Relaxed crystal structures

La3Cu3Bi2Sb2 (I213), relaxed in r2SCAN+rVV10:
{"group": "I2_13", "cell": {"a": 9.931}, "sites": [["La", "12b", 0.3775, 0, 0.25], ["Cu", "12b", 0.8683, 0, 0.25], ["Bi", "8a", 0.0806, 0.0806, 0.0806], ["Sb", "8a", 0.3284, 0.3284, 0.3284]]}

La3Au3Bi4 (I-43d), relaxed in r2SCAN+rVV10:
{"group": "I-43d", "cell": {"a": 10.334}, "sites": [["La", "12a", 0.375, 0, 0.25], ["Au", "12b", 0.875, 0, 0.25], ["Bi", "16c", 0.0874, 0.0874, 0.0874]]}

Y3Au3Bi4 (I-43d), relaxed in r2SCAN+rVV10:
{"group": "I-43d", "cell": {"a": 10.061}, "sites": [["Y", "12a", 0.375, 0, 0.25], ["Au", "12b", 0.875, 0, 0.25], ["Bi", "16c", 0.0904, 0.0904, 0.0904]]}

Lu3Au3Bi4 (I-43d), relaxed in r2SCAN+rVV10:
{"group": "I-43d", "cell": {"a": 9.953}, "sites": [["Lu", "12a", 0.375, 0, 0.25], ["Au", "12b", 0.875, 0, 0.25], ["Bi", "16c", 0.0928, 0.0928, 0.0928]]}

Y3Au3BiSb3 (R3c), relaxed in r2SCAN+rVV10:
{"group": "R3c", "cell": {"a": 14.078, "c": 8.511}, "sites": [["Y", "18b", 0.8303, 0.0407, 0.4167], ["Au", "18b", 0.503, 0.877, 0.7459], ["Sb", "18b", 0.8899, 0.2818, 0.6034], ["Bi", "6a", 0, 0, 0.179]]}

Y3Au3Bi4 (R3m), relaxed in r2SCAN+rVV10:
{"group": "R3m", "cell": {"a": 9.014, "c": 11.587}, "sites": [["Y", "9b", 0.1723, 0.8277, 0.3333], ["Au", "9b", 0.2121, 0.7879, 0.5837], ["Bi", "9b", 0.8603, 0.1397, 0.1599], ["Bi", "3a", 0, 0, 0.4894]]}

Y3Au3Bi4 (P3m1), relaxed in r2SCAN+rVV10:
{"group": "P3m1", "cell": {"a": 4.67, "c": 15.238}, "sites": [["Bi", "1b", "1/3", "2/3", 0], ["Y", "1a", 0, 0, 0.1394], ["Bi", "1c", "2/3", "1/3", 0.2611], ["Y", "1b", "1/3", "2/3", 0.3678], ["Bi", "1a", 0, 0, 0.4892], ["Au", "1c", "2/3", "1/3", 0.5679], ["Y", "1b", "1/3", "2/3", 0.6322], ["Bi", "1c", "2/3", "1/3", 0.7677], ["Au", "1b", "1/3", "2/3", 0.8169], ["Au", "1c", "2/3", "1/3", 1.057]]}

Y3Ag3Bi4 (P3m1), no spin, relaxed in r2SCAN+rVV10:
{"group": "P3m1", "cell": {"a": 4.627, "c": 15.085}, "sites": [["Bi", "1b", "1/3", "2/3", 0], ["Y", "1a", 0, 0, 0.1045], ["Bi", "1c", "2/3", "1/3", 0.2274], ["Y", "1b", "1/3", "2/3", 0.337], ["Bi", "1a", 0, 0, 0.4609], ["Ag", "1c", "2/3", "1/3", 0.5209], ["Y", "1b", "1/3", "2/3", 0.6137], ["Bi", "1c", "2/3", "1/3", 0.7253], ["Ag", "1b", "1/3", "2/3", 0.8143], ["Ag", "1c", "2/3", "1/3", 0.9291]]}
